Relaxed surfaces of RbIn2Te4 (Cmce)

Miller indices refer to the conventional cell with roughly a = 7.3 Å, b = 12.2 Å, c = 23.3 Å. A slab's termination, or an adsorbate's site, needn't be the most stable one. Unless it was free, the lattice is the bulk crystal's, which may come from another functional.

A (011) slab (16 In, 8 Rb and 32 Te atoms), relaxed in r2SCAN+rVV10:
56
Lattice="7.3199 0 0 0 26.3236 0 0 0 28.8577" pbc="T T F"
Te 0 1.694 8.002
Te 3.66 25.229 8.866
In 1.773 0.728 9.861
In 5.547 0.728 9.861
Te 3.66 11.565 10.016
Te 0 14.904 10.085
Te 0 19.574 10.495
Te 3.66 2.829 10.617
Rb 1.786 22.859 11.042
Rb 5.534 22.859 11.042
In 1.776 13.186 11.33
In 5.544 13.186 11.33
Te 3.66 16.764 11.291
Te 0 5.498 11.69
Te 0 26.134 11.88
Rb 1.855 8.91 12.165
Rb 5.465 8.91 12.165
In 1.788 18.62 12.438
In 5.532 18.62 12.438
Te 0 11.765 12.981
Te 3.66 14.58 13.092
Te 3.66 25.129 13.115
Te 3.66 20.587 13.264
Te 3.66 2.699 13.407
In 1.768 4.866 13.777
In 5.552 4.866 13.777
Te 0 22.31 14.336
Te 0 17.698 14.384
Te 3.66 6.837 14.522
Te 3.66 11.449 14.473
In 1.892 24.281 15.081
In 5.428 24.281 15.081
Te 0 0.124 15.45
Te 0 8.56 15.594
Te 0 4.018 15.742
Te 0 14.567 15.766
Te 3.66 17.382 15.876
In 1.872 10.527 16.42
In 5.448 10.527 16.42
Rb 1.805 20.237 16.693
Rb 5.515 20.237 16.693
Te 3.66 3.013 16.977
Te 3.66 23.649 17.168
In 1.884 15.961 17.527
In 5.436 15.961 17.527
Te 0 12.383 17.566
Rb 1.874 6.288 17.816
Rb 5.446 6.288 17.816
Te 0 26.318 18.24
Te 3.66 9.573 18.363
Te 3.66 14.243 18.773
Te 0 17.582 18.842
In 1.887 2.095 18.996
In 5.433 2.095 18.996
Te 0 3.918 19.992
Te 3.66 1.129 20.856

A (113) slab (24 In, 12 Rb and 48 Te atoms), relaxed in r2SCAN+rVV10 with the first 32 atoms held:
84
Lattice="7.1103 0 0 2.9169 29.9792 0 0 0 30.0266" pbc="T T F"
Te 8.052 11.027 12.214
In 7.032 13.661 12.309
In 6.338 20.26 12.834
Te 5.317 22.893 12.928
Te 1.982 20.034 13.195
In 3.741 4.841 13.366
Te 2.826 7.514 13.411
Te 6.499 4.346 13.507
Rb 8.894 23.673 13.541
Rb 6.36 8.277 14.044
Te 3.993 29.916 14.132
In 4.454 27.055 14.286
Te 7.208 26.75 14.583
Te 5.412 18.376 14.696
In 1.857 11.636 14.818
Te 2.535 15.864 14.889
Te 7.492 14.115 15.138
In 8.17 18.343 15.209
Te 4.615 11.603 15.331
Te 2.819 3.229 15.444
In 5.573 2.924 15.741
Te 6.034 0.063 15.894
Rb 3.668 21.702 15.983
Rb 1.133 6.307 16.486
Te 3.528 25.633 16.52
Te 7.201 22.465 16.615
In 6.286 25.139 16.661
Te 8.046 9.945 16.832
Te 4.71 7.086 17.098
In 3.689 9.72 17.193
In 2.996 16.318 17.718
Te 1.975 18.952 17.812
Te 8.622 26.931 7.891
Rb 5.019 27.784 8.022
Te 5.253 23.987 8.227
Te 6.201 11.695 8.466
In 2.562 24.578 8.483
Te 2.768 8.442 8.751
Rb 2.548 12.758 8.792
In 7.27 9.341 9.046
Te 4.211 3.886 9.111
Te 0.602 0.715 9.69
Te 3.673 18.199 10.049
Te 5.916 19.839 9.973
Te 8.777 22.394 9.965
In 5.167 1.572 10.12
In 4.455 22.314 10.312
Te 6.159 7.241 10.486
In 1.794 6.9 10.858
Te 2.23 4.034 11.026
Te 7.941 15.934 10.96
Rb 6.968 25.803 11.004
In 5.225 16.274 11.121
Rb 4.435 10.329 11.493
Te 3.472 26.394 11.711
In 9.704 29.032 11.74
Te 6.969 29.713 11.821
Te 4.233 13.899 12.02
Te 5.794 16.08 18.007
Te 3.059 0.266 18.206
In 0.323 0.948 18.287
Te 6.555 3.585 18.315
Rb 5.593 19.65 18.533
In 4.802 13.705 18.905
Rb 3.059 4.176 19.022
Te 7.797 25.945 19
Te 2.086 14.045 19.066
In 8.233 23.079 19.168
Te 3.868 22.738 19.541
In 5.572 7.665 19.715
In 4.86 28.407 19.906
Te 6.354 11.78 19.977
Te 1.25 7.585 20.062
Te 4.112 10.14 20.053
Te 9.425 29.264 20.337
Te 5.816 26.093 20.916
In 2.757 20.638 20.981
Rb 7.48 17.221 21.235
Te 7.259 21.538 21.276
In 7.465 5.401 21.544
Te 3.827 18.284 21.561
Te 4.774 5.992 21.8
Rb 5.008 2.195 22.004
Te 1.405 3.048 22.136

A (001) slab (8 In, 4 Rb and 16 Te atoms), relaxed in r2SCAN+rVV10:
28
Lattice="7.1103 0 0 -3.3424 6.2757 0 0 0 39.23" pbc="T T F"
Rb 5.64 1.943 8.621
Te 2.182 3.019 9.078
Te -1 4.938 10.617
In 1.551 1.253 11.199
In 3.413 4.5 11.162
Te 5.988 0.793 11.996
Te 3.09 2.533 13.268
Te 0.852 3.833 14.343
Te -2.041 5.568 16.202
In 0.374 1.926 16.482
In 2.308 5.153 16.485
Te 4.735 1.503 16.594
Te 1.397 3.505 18.588
Rb 3.044 0.383 19.614
Rb 4.928 3.521 19.616
Te 6.623 0.367 20.642
Te -0.491 4.641 22.636
In 0.424 2.015 22.745
In 2.258 5.064 22.748
Te 3.185 2.43 23.028
Te 6.079 0.695 24.887
Te -2.136 5.67 25.962
Te 0.761 3.931 27.234
In 3.435 4.39 28.031
In 1.529 1.362 28.068
Te 4.226 1.8 28.613
Te -3.045 6.157 30.152
Rb 0.414 5.081 30.609

A (135) slab (32 In, 16 Rb and 64 Te atoms), relaxed in r2SCAN+rVV10 with the first 46 atoms held:
112
Lattice="12.5586 0 0 5.6771 29.3241 0 0 0 28.8321" pbc="T T F"
Te 3.68 5.953 12.033
In 10.843 20.94 12.095
Te 7.755 6.109 12.402
In 4.039 13.736 12.535
Te 15.886 17.959 12.494
Te 5.97 25.792 12.477
Rb 2.534 9.689 12.732
Te 9.169 23.138 12.69
In 1.08 5.574 13.019
In 16.914 28.055 12.986
Te 8.825 10.491 13.316
Rb 15.461 23.94 13.273
Te 12.025 7.838 13.528
Te 14.667 15.671 13.511
In 13.955 19.893 13.47
Te 10.24 27.52 13.604
In 7.152 12.689 13.91
Te 14.315 27.676 13.973
Rb 5.734 8.613 14.146
Te 11.356 19.043 14.098
Te 7.281 19.44 14.149
Te 5.55 1.967 14.241
In 4.193 4.528 14.394
In 7.643 26.949 14.438
Te 0.609 0.186 14.591
Te 4.555 12.037 14.683
Te 13.038 12.434 14.734
Rb 6.102 22.864 14.686
Te 10.079 3.801 14.859
In 4.684 18.787 14.922
Te 1.596 3.956 15.228
Te 9.727 15.806 15.321
Te 12.369 23.639 15.304
In 10.439 11.583 15.362
Te 15.569 20.985 15.516
Rb 8.934 7.537 15.559
In 7.48 3.422 15.846
In 10.756 25.902 15.813
Te 2.667 8.339 16.142
Rb 9.302 21.787 16.1
Te 8.509 13.518 16.338
In 7.797 17.741 16.297
Te 5.866 5.685 16.355
Te 16.64 25.368 16.43
In 13.552 10.537 16.737
Te 8.156 25.523 16.799
Rb 15.272 28.155 7.741
Te 5.068 3.385 8.225
Te 7.182 23.95 8.544
Te 13.258 5.211 9.01
Te 9.897 8.241 9.331
Te 12.07 28.196 9.561
Te 9.41 20.036 9.714
Rb 7.909 12.371 9.794
Te 12.83 17.234 9.753
In 4.741 23.778 9.804
Te 15.154 25.318 9.762
In 2.979 3.897 9.928
In 5.188 1.356 10.103
Rb 8.405 27.176 10.205
Te 2.54 12.77 10.354
Te 5.42 9.927 10.515
Te 8.039 17.785 10.611
In 7.609 22.098 10.606
In 7.468 8.268 10.676
Te 10.779 0.353 10.75
In 10.448 16.578 10.845
In 13.353 14.819 11.062
Te 11.884 4.22 11.178
Rb 11.877 10.752 11.187
Te 2.672 1.479 11.339
Te 4.998 21.413 11.293
Te 13.434 21.566 11.293
In 10.368 6.646 11.583
In 13.874 29.027 11.584
Rb 12.142 25.058 11.713
Te 10.711 14.028 11.794
Te 7.131 2.351 12.024
Te 6.612 14.802 12.152
Te 5.224 16.674 16.68
Te 17.263 29.125 16.808
Te 13.683 17.449 17.038
Rb 12.253 6.418 17.119
In 10.52 2.449 17.248
In 14.026 24.831 17.249
Te 3.487 0.673 17.493
Te 10.96 9.911 17.539
Te 6.838 10.064 17.539
Rb 12.518 20.724 17.646
Te 12.511 27.257 17.654
In 11.042 16.658 17.77
In 13.947 14.898 17.987
Te 7.939 1.799 18.082
In 4.227 9.379 18.226
Te 3.797 13.692 18.221
In 16.927 23.209 18.156
Te 6.416 21.55 18.317
Te 9.296 18.706 18.478
Rb 3.431 4.301 18.627
In 0.971 0.796 18.729
In 8.857 27.58 18.904
In 7.095 7.699 19.028
Rb 3.927 19.106 19.038
Te 9.241 6.158 19.07
Te 2.426 11.441 19.118
Te 11.564 14.243 19.079
Te 12.325 3.281 19.271
Te 14.498 23.236 19.501
Te 11.136 26.266 19.822
Te 4.654 7.527 20.288
Te 6.767 28.091 20.607
Rb 9.123 3.322 21.091

A (111) slab (16 In, 8 Rb and 32 Te atoms), relaxed in r2SCAN+rVV10 with the first 28 atoms held:
56
Lattice="7.1103 0 0 3.3424 24.1593 0 0 0 30.2085" pbc="T T F"
Te 4.15 11.33 12.542
In 4.88 21.191 12.591
Te 6.034 0.414 12.855
Te 5.743 16.835 13.032
Te 7.633 21.032 12.986
In 5.625 8.933 13.251
Rb 9.319 17.796 13.277
Te 6.594 4.594 13.631
Te 1.273 9.111 13.734
Rb 3.017 5.548 13.901
In 6.764 14.388 14.01
Te 2.407 14.328 14.432
In 0.398 2.131 14.671
Te 3.157 1.736 14.999
Te 3.954 20.793 15.209
In 6.712 20.398 15.538
Te 4.703 8.201 15.777
In 7.457 8.141 16.198
Rb 4.093 16.981 16.307
Te 5.838 13.419 16.475
Te 7.627 17.935 16.577
Rb 4.901 4.733 16.931
In 8.596 13.596 16.958
Te 6.587 1.497 17.223
Te 1.367 5.694 17.176
Te 8.187 22.116 17.354
In 2.231 1.338 17.618
Te 2.96 11.199 17.667
Te 6.005 16.183 8.47
Te 6.78 3.82 9.133
In 3.776 17.451 9.431
In 4.611 5.32 9.899
Rb 7.266 19.249 9.886
Te 3.695 20.107 10.12
Te 2.31 15.343 10.474
Rb 1.021 6.888 10.717
Te 4.566 7.952 10.681
In 5.092 15.048 10.909
Te 2.948 3.392 10.985
Te 4.482 23.746 11.435
In 5.67 2.9 11.563
Te 6.403 12.674 11.712
Te 7.817 9.855 18.497
In 8.551 19.629 18.645
Te 5.971 22.943 18.773
Te 4.162 19.137 19.223
In 2.018 7.481 19.299
Te 2.545 14.577 19.527
Rb 6.09 15.641 19.492
Te 4.801 7.186 19.734
Te 3.415 2.422 20.088
Rb 6.955 3.28 20.322
In 2.499 17.209 20.31
In 3.335 5.078 20.778
Te 7.441 18.709 21.076
Te 1.105 6.347 21.738

A (136) slab (32 In, 16 Rb and 64 Te atoms), relaxed in r2SCAN+rVV10 with the first 46 atoms held:
112
Lattice="12.5586 0 0 -0.7227 31.6034 0 0 0 27.6442" pbc="T T F"
Te 1.757 10.509 11.825
In 9.716 25.96 11.77
In 4.684 1.571 11.976
Rb 6.102 5.652 12.106
Te 9.005 30.169 12.107
In 7.643 9.743 12.224
Te 5.144 19.996 12.231
Te 1.944 22.658 12.257
Te 11.227 14.085 12.416
Te 6.286 12.28 12.606
Te 3.011 3.707 12.764
Te 12.369 6.369 12.79
In 9.87 16.622 12.797
Rb 11.411 20.713 12.916
Te 7.786 27.799 12.915
In 0.27 24.794 13.045
Te 3.198 15.856 13.196
In 7.797 0.405 13.252
Rb 9.302 4.453 13.417
In 10.756 8.577 13.499
Te 7.273 15.978 13.577
Te 10.232 24.075 13.757
Te 6.157 24.466 13.844
Te 4.475 31.105 13.801
Te 0.399 31.496 13.888
Te 4.081 7.99 14.067
In 0.599 15.391 14.145
Rb 2.052 19.515 14.227
Te 8.156 8.112 14.448
In 3.558 23.563 14.393
In 10.361 30.777 14.599
Rb -0.057 3.255 14.729
Te 2.846 27.772 14.73
In 1.484 7.346 14.847
Te 11.543 17.599 14.854
Te 8.344 20.261 14.88
Te 5.068 11.688 15.039
Te 0.128 9.883 15.229
Te 9.41 1.31 15.387
Te 6.21 3.972 15.413
In 3.711 14.225 15.42
Rb 5.252 18.316 15.539
Te 1.627 25.402 15.538
In 6.67 22.397 15.668
Te 9.597 13.459 15.819
In 0.915 29.612 15.874
Te 3.082 21.035 8.1
Te 0.857 4.684 8.65
Te 3.991 12.796 8.858
Rb 1.242 25.06 8.887
Rb 11.726 8.206 9.215
Te 5.181 16.828 9.327
In 0.715 20.892 9.501
Te 8.211 25.235 9.501
Te 5.942 29.819 9.501
Te 3.219 0.808 9.58
Te 11.277 22.656 9.613
In 10.971 4.346 9.927
Te 8.983 6.078 9.95
Te -0.246 14.67 9.96
In 3.611 18.995 10.031
Te 6.061 8.754 10.107
In 1.713 12.83 10.304
Rb 4.994 23.196 10.267
In 6.47 27.228 10.357
Te 1.29 30.078 10.468
In 1.407 2.776 10.648
Te 9.422 18.304 10.654
Rb 2.799 7.01 10.801
In 4.426 10.872 10.839
Te 0.942 18.47 10.791
Te 7.27 2.226 11.205
Te 3.9 26.458 11.242
In 3.848 29.264 11.209
Te 11.377 1.956 11.3
In 6.745 17.745 11.44
Rb 8.28 21.828 11.426
Te 10.241 10.452 11.486
Te -0.272 27.066 11.511
Te 10.903 28.505 16.133
Rb 3.074 2.14 16.218
In 4.609 6.223 16.204
Te 1.113 13.516 16.159
Te -0.023 22.012 16.345
Te 4.084 21.743 16.439
In 6.783 26.308 16.435
Te 6.731 29.113 16.402
In 6.928 13.096 16.805
Rb 8.555 16.958 16.843
Te 10.412 5.498 16.853
Te 1.932 5.664 16.99
In 9.948 21.192 16.997
Te 9.342 25.493 17.176
In 9.641 11.138 17.34
In 4.161 28.343 17.288
Rb 6.36 0.773 17.377
Te 5.293 15.214 17.538
In 7.743 4.973 17.613
Te 11.601 9.298 17.684
Te 2.371 17.89 17.694
In 0.384 19.622 17.718
Te 0.077 1.312 18.031
In 10.64 3.076 18.144
Te 8.135 23.16 18.064
Te 4.689 25.752 18.144
Te 2.42 30.336 18.143
Te 6.173 7.14 18.317
Rb 12.187 15.762 18.429
Te 7.363 11.172 18.786
Rb 9.39 30.511 18.757
Te 10.497 19.284 18.994
Te 8.272 2.933 19.545

A (136) slab (32 In, 16 Rb and 64 Te atoms), relaxed in r2SCAN+rVV10 with the first 52 atoms held:
112
Lattice="12.5586 0 0 -0.7227 31.6034 0 0 0 28.8837" pbc="T T F"
Te 0.052 1.575 12.099
In 10.111 11.828 12.106
Rb 11.652 15.92 12.224
Te 8.027 23.006 12.223
In 0.511 20 12.354
Te 3.439 11.063 12.504
In 7.315 27.215 12.56
Rb 8.82 31.263 12.725
In 10.996 3.784 12.808
Te 7.514 11.185 12.886
Te 10.473 19.282 13.065
Te 4.716 26.312 13.109
Te 6.398 19.672 13.152
Te 0.64 26.703 13.196
Te 4.322 3.196 13.375
In 0.84 10.597 13.453
Rb 2.293 14.721 13.535
In 3.799 18.769 13.701
Te 8.397 3.318 13.757
In 10.602 25.984 13.907
Te 3.087 22.979 14.038
Rb -0.539 30.065 14.037
In 1.725 2.553 14.155
Te 11.784 12.806 14.162
Te 8.584 15.468 14.188
Te 5.309 6.895 14.347
Te 0.368 5.089 14.537
In 3.952 9.431 14.729
Te 8.929 28.12 14.696
Te 5.729 30.782 14.722
Rb 5.493 13.523 14.847
Te 1.868 20.609 14.846
In 6.911 17.604 14.977
Te 9.838 8.666 15.127
In 1.156 24.818 15.183
Rb 2.661 28.866 15.348
In 4.838 1.387 15.431
Te 1.355 8.788 15.509
Te 4.314 16.885 15.688
Te 11.115 23.915 15.732
Te 0.239 17.276 15.775
Te 7.04 24.306 15.819
Te 10.722 0.8 15.998
In 7.239 8.2 16.076
Rb 8.693 12.324 16.158
In 10.198 16.372 16.324
Te 2.238 0.921 16.38
In 4.443 23.587 16.53
Te 9.486 20.582 16.661
Rb 5.861 27.668 16.66
In 8.125 0.156 16.778
Te 5.625 10.409 16.785
Te 1.097 0.059 8.016
Rb 11.578 3.426 7.978
Te 4.781 8.742 8.5
Te 2.581 27.498 9.056
Te 9.188 1.311 9.333
In 10.542 31.258 9.321
Te 6.19 4.156 9.364
Te 0.455 10.504 9.434
In 1.006 29.593 9.901
Te 9.634 13.671 10.048
Rb 2.87 2.621 10.103
In 4.904 6.51 10.149
In 2.719 9.099 10.267
Te 6.778 29.04 10.535
Te 10.529 5.553 10.697
Rb 7.987 17.436 10.728
Te 10.921 28.88 10.654
In 4.128 28.334 11.2
Rb 6.3 0.883 11.357
In 7.941 4.824 11.444
Te 2.379 6.537 11.392
In 7.219 13.529 11.428
Te 5.221 15.268 11.41
Te 2.288 18.052 11.443
Te 0.079 22.609 11.427
Te 9.24 25.354 11.45
Te 11.601 9.417 11.527
Te 6.849 7.433 12.129
Te 2.566 30.599 12.052
In 10.499 22.103 13.089
In 7.014 21.484 15.795
Te 11.387 4.551 16.755
Te 2.389 12.988 16.832
Te 6.635 2.567 17.357
In 10.295 7.16 17.44
Te 8.273 18.233 17.434
Te 2.667 25.536 17.44
Te 3.298 5.447 17.492
Rb 11.936 11.101 17.527
Te 4.875 20.978 17.457
Te -0.267 28.319 17.473
In 10.294 30.059 17.456
In 0.827 15.253 17.683
Te 7.707 6.431 18.187
Te 6.592 14.707 18.229
Rb 9.526 26.152 18.156
Te 10.735 14.547 18.349
In 2.958 2.885 18.617
In 0.773 5.474 18.734
Rb 2.807 9.363 18.781
Te 7.879 29.916 18.836
In 3.948 13.995 18.983
Te 5.222 1.48 19.45
Te 12.046 7.828 19.519
Te 9.048 10.673 19.551
In 6.971 12.329 19.563
Te 2.373 16.089 19.828
Te 0.896 3.242 20.383
Rb 6.657 8.559 20.906
Te 4.58 11.925 20.868

A (134) slab (32 In, 16 Rb and 64 Te atoms), relaxed in r2SCAN+rVV10 with the first 58 atoms held:
112
Lattice="12.5586 0 0 -0.4818 27.3182 0 0 0 30.713" pbc="T T F"
Te 4.314 15.551 12.281
Te 0.239 15.951 12.291
Te 9.486 19.366 12.526
Te 4.322 1.673 12.64
Rb 9.061 25.395 12.681
In 3.952 8.052 12.771
Te 5.309 5.489 12.883
Te 8.397 1.866 12.991
In 10.198 15.17 13.004
Te 9.838 7.377 13.309
In 7.556 21.391 13.296
Te 0.368 3.754 13.416
In 1.725 1.191 13.529
Rb 8.693 11.165 13.618
Te 1.355 7.57 13.66
Te 8.268 17.195 13.774
Te 4.957 20.61 14.008
Te 0.881 21.01 14.019
Te 2.426 12.023 14.115
Rb -0.298 24.471 14.198
In 7.239 7.102 14.329
In 0.752 14.271 14.479
Te 5.625 9.406 14.601
Te 5.97 25.306 14.733
In 10.843 20.441 14.855
In 4.838 0.292 15.005
Rb 11.893 10.241 15.136
Te 9.169 22.689 15.219
Te 10.714 13.702 15.315
Te 6.639 14.102 15.326
Te 3.327 17.517 15.56
Rb 2.902 23.547 15.716
Te 10.24 27.142 15.674
In 10.352 6.203 15.805
Te 11.708 3.64 15.918
Te 2.238 0.017 16.025
In 4.039 13.321 16.038
Te 3.68 5.528 16.343
In 1.397 19.542 16.331
Te 6.768 1.905 16.451
In 7.643 26.66 16.563
Te 7.755 5.721 16.694
Rb 2.534 9.317 16.653
Te 2.109 15.347 16.808
Te 11.356 18.761 17.043
Te 8.825 10.175 17.15
Te 7.281 19.162 17.053
Rb 6.102 22.623 17.233
In 1.08 5.254 17.364
In 7.152 12.422 17.514
Te 12.025 7.557 17.636
Te -0.189 23.458 17.767
In 4.684 18.593 17.889
In 10.756 25.761 18.039
Rb 5.734 8.393 18.17
Te 4.555 11.853 18.35
Te 3.011 20.84 18.253
Te 0.48 12.254 18.36
Rb 12.04 1.111 7.928
Te 0.578 24.724 7.894
Te 6.171 1.679 8.59
Te 8.778 26.444 8.985
In 10.732 24.695 9.276
Te 2.974 21.152 9.527
Rb 2.476 27.283 9.629
Te 10.439 3.764 9.678
In 4.369 3.42 9.778
Te 1.729 3.547 9.91
Te 6.48 18.429 9.874
In 1.169 23.266 10.232
Te 6.333 5.434 10.336
In 7.923 2.921 10.424
Te 3.482 9.418 10.383
Rb 1.717 13.309 10.375
Te 1.628 18.994 10.665
Te 8.656 13.99 10.944
Te 7.053 22.81 10.944
In 4.099 17.975 11.07
Te 11.15 22.597 11.063
Rb 5.935 26.352 11.162
Te 11.596 11.206 11.373
In 6.953 16.134 11.409
In 1.016 9.493 11.7
Te 12.075 27.188 11.699
In 4.456 22.26 11.783
In 10.984 2.217 11.928
Rb 5.463 12.155 12.039
Te 2.828 24.563 12.11
In 7.478 16.685 18.196
Te 9.942 15.682 18.698
Te 5.283 1.777 18.774
In 4.17 4.455 18.891
In 1.659 25.249 18.862
Rb 9.774 21.291 19.021
Te 4.258 25.12 19.015
In 10.451 11.432 19.063
Te 9.722 2.95 19.216
Te 8.181 25.645 19.174
Te 5.104 16.297 19.438
Te 0.476 0.188 19.464
Te 1.573 3.929 19.755
Rb 9.219 6.852 19.794
Te 8.604 13.515 19.808
In 0.911 10.123 20.095
Te 2.96 8.496 20.409
In 7.215 3.165 20.491
Te 5.874 5.603 20.794
In 9.506 0.713 20.908
Te 11.002 9.856 21.341
Rb 0.51 6.551 21.908
Te 11.364 26.84 21.859
Te 7.495 1.412 22.621

A (122) slab (40 In, 20 Rb and 80 Te atoms), relaxed in r2SCAN+rVV10 with the first 56 atoms held:
140
Lattice="19.0518 0 0 7.8021 25.1408 0 0 0 27.6622" pbc="T T F"
Te 13.041 6.066 11.718
Te 23.091 23.328 11.808
Te 14.377 10.735 11.865
In 4.844 3.667 12.033
In 14.447 3.643 12.093
In 11.634 10.269 12.229
In 21.083 10.293 12.17
Te 9.811 12.525 12.328
Rb 14.373 19.472 12.297
Rb 23.899 19.472 12.297
Te 2.104 3.525 12.523
Te 3.515 7.905 12.457
Te 18.344 10.056 12.622
Te 8.605 24.941 12.712
Te 5.91 1.072 12.777
Te 15.224 15.957 12.866
Te 11 18.108 13.032
Te 12.411 22.489 12.965
Rb 9.669 6.542 13.192
Rb 19.195 6.542 13.192
Te 4.704 13.489 13.16
In 12.484 15.721 13.319
In 21.933 15.745 13.259
In 19.121 22.371 13.396
In 9.672 22.347 13.456
Te 19.19 15.279 13.624
Te 10.476 2.686 13.68
Te 20.526 19.948 13.771
Te 6.328 5.193 13.891
Te 7.663 9.862 14.038
Te 16.378 22.455 13.982
In 17.182 2.794 14.206
In 7.733 2.77 14.266
In 14.37 9.42 14.343
In 4.921 9.396 14.403
Te 22.149 11.652 14.502
Rb 7.659 18.599 14.47
Rb 17.185 18.599 14.47
Te 15.854 7.033 14.63
Te 14.443 2.652 14.697
Te 11.63 9.183 14.796
Te 20.944 24.069 14.885
Te 18.248 0.199 14.951
Te 8.51 15.085 15.04
Te 24.75 21.616 15.139
Te 23.338 17.235 15.206
Te 17.043 12.616 15.334
Rb 2.955 5.669 15.365
Rb 12.481 5.669 15.365
In 15.22 14.872 15.433
In 5.771 14.848 15.492
In 12.407 21.498 15.57
In 22.01 21.474 15.629
Te 12.477 14.406 15.797
Te 3.762 1.813 15.854
Te 13.813 19.075 15.944
Rb 8.358 21.415 7.7
Te 9.447 17.679 8.408
Te 13.837 1.546 8.471
Rb 3.355 8.861 8.53
Te 24.299 19.903 8.59
Te 25.921 24.558 8.716
Te 17.724 15.208 8.914
Te 14.869 21.57 9.318
Te 4.82 4.521 9.376
Te 19.572 6.904 9.416
Te 13.15 16.873 9.362
In 6.876 17.977 9.378
Te 10.468 23.957 9.537
In 23.412 24.986 9.629
Rb 20.908 20.282 9.789
Te 5.917 10.906 9.964
Te 16.225 13.105 9.961
In 15.754 16.914 10.018
Rb 11.446 20.216 10.024
In 13.04 23.56 10.029
Te 8.636 4.347 10.114
Te 21.175 12.139 10.053
In 2.256 5.087 10.239
Te 10.346 8.776 10.249
Te 7.264 0.419 10.475
In 8.453 10.758 10.596
Te 21.899 16.744 10.632
Rb 16.195 7.569 10.655
In 18.544 11.966 10.724
Te 17.61 18.892 10.731
In 11.159 4.23 10.761
Rb 6.751 7.358 10.786
Te 19.08 23.237 10.753
Te 12.588 1.75 10.933
Te 11.556 14.442 10.867
In 9.663 16.618 11.012
In 19.177 16.561 11.132
In 16.363 23.017 11.19
In 25.887 23.232 11.199
Te 17.134 3.421 11.482
Te 6.92 16.223 11.532
Te 8.18 20.806 11.598
Te 18.674 4.335 16.064
Te 19.934 8.918 16.13
Te 9.72 21.72 16.18
In 0.967 1.909 16.463
In 10.491 2.124 16.473
In 7.677 8.58 16.53
In 17.191 8.523 16.651
Te 14.266 23.391 16.729
Te 15.298 10.699 16.795
Te 7.774 1.904 16.909
Te 9.244 6.249 16.931
In 8.31 13.175 16.938
Rb 20.102 17.783 16.876
In 15.695 20.911 16.901
Te 4.954 8.397 17.03
Rb 10.658 17.571 17.007
In 18.401 14.383 17.066
Te 19.59 24.722 17.188
Te 16.508 16.364 17.413
In 24.598 20.054 17.424
Te 18.217 20.794 17.548
In 13.814 1.581 17.634
Rb 15.408 4.925 17.638
In 11.1 8.227 17.644
Te 5.679 13.002 17.61
Te 10.629 12.036 17.701
Te 20.936 14.235 17.698
Rb 5.946 4.859 17.873
In 3.442 0.155 18.033
Te 16.386 1.184 18.125
Te 7.282 18.237 18.246
Te 11.985 3.571 18.344
In 19.978 7.164 18.285
Te 13.704 8.268 18.301
Te 22.034 20.62 18.286
Te 9.13 9.933 18.748
Te 0.933 0.582 18.946
Te 2.555 5.238 19.072
Rb 23.498 16.28 19.132
Te 13.017 23.594 19.191
Te 17.406 7.462 19.254
Rb 18.496 3.726 19.962

A (023) slab (24 In, 12 Rb and 48 Te atoms), relaxed in r2SCAN+rVV10 with the first 34 atoms held:
84
Lattice="7.3199 0 0 -3.66 29.6435 0 0 0 30.8376" pbc="T T F"
Te 3.66 4.688 12.685
Te 3.66 19.461 12.748
Te 0 16.281 12.906
Te 3.66 28.406 13.134
Te 0 25.225 13.292
Te 3.66 10.355 13.355
Te 0 3.302 13.891
In -1.88 17.903 14.256
In 1.88 17.903 14.256
Te 3.66 0.322 14.357
Te 0 7.221 14.379
Rb 1.83 13.605 14.713
Rb 5.49 13.605 14.713
Te 0 21.711 14.802
Te 3.66 24.386 14.926
In 1.88 9.262 15.228
In 5.44 9.262 15.228
In 1.78 2.02 15.609
In 5.54 2.02 15.609
Te 3.66 16.54 15.911
Te 0 19.215 16.035
Rb -1.83 27.321 16.124
Rb 1.83 27.321 16.124
Te 3.66 4.061 16.458
Te 0 10.96 16.481
In -1.88 23.023 16.582
In 1.88 23.023 16.582
Te 3.66 7.98 16.947
Te 0 0.928 17.483
Te 0 15.701 17.545
Te 3.66 12.52 17.704
Te 0 24.645 17.931
Te 3.66 21.464 18.09
Te 0 6.594 18.152
Te 3.66 20.245 8.111
Te 0 23.508 8.564
Te 0 14.303 8.697
Te 3.66 7.107 9.087
Te 3.66 11.277 9.159
Te 0 4.164 9.513
In -1.765 21.658 9.626
In 1.765 21.658 9.626
Rb -1.87 17.343 9.863
Rb 1.87 17.343 9.863
Te 0 28.143 10.098
Te 3.66 25.273 10.17
In 1.82 12.978 10.397
In 5.5 12.978 10.397
In 1.888 5.814 10.788
In 5.432 5.814 10.788
Te 0 20.086 11.14
Rb 1.858 1.536 11.378
Rb 5.462 1.536 11.378
Te 3.66 22.832 11.519
Te 0 7.831 11.694
Te 3.66 14.752 11.683
In -1.771 26.762 11.782
In 1.771 26.762 11.782
Te 0 11.743 12.137
Te 0 29.183 18.7
Te 3.66 3.451 19.144
In 1.771 14.164 19.056
In 5.549 14.164 19.056
Te 3.66 26.174 19.155
Te 3.66 18.093 19.318
Rb 1.802 9.746 19.46
Rb 5.518 9.746 19.46
Te 0 20.839 19.698
In 1.772 5.468 20.049
In 5.548 5.468 20.049
In -1.82 27.948 20.44
In 1.82 27.948 20.44
Te 0 12.782 20.74
Te 3.66 15.652 20.668
Rb -1.87 23.583 20.975
Rb 1.87 23.583 20.975
In -1.765 19.268 21.212
In 1.765 19.268 21.212
Te 3.66 7.119 21.324
Te 0 0.005 21.679
Te 0 4.176 21.75
Te 0 26.623 22.141
Te 0 17.418 22.274
Te 3.66 20.681 22.726
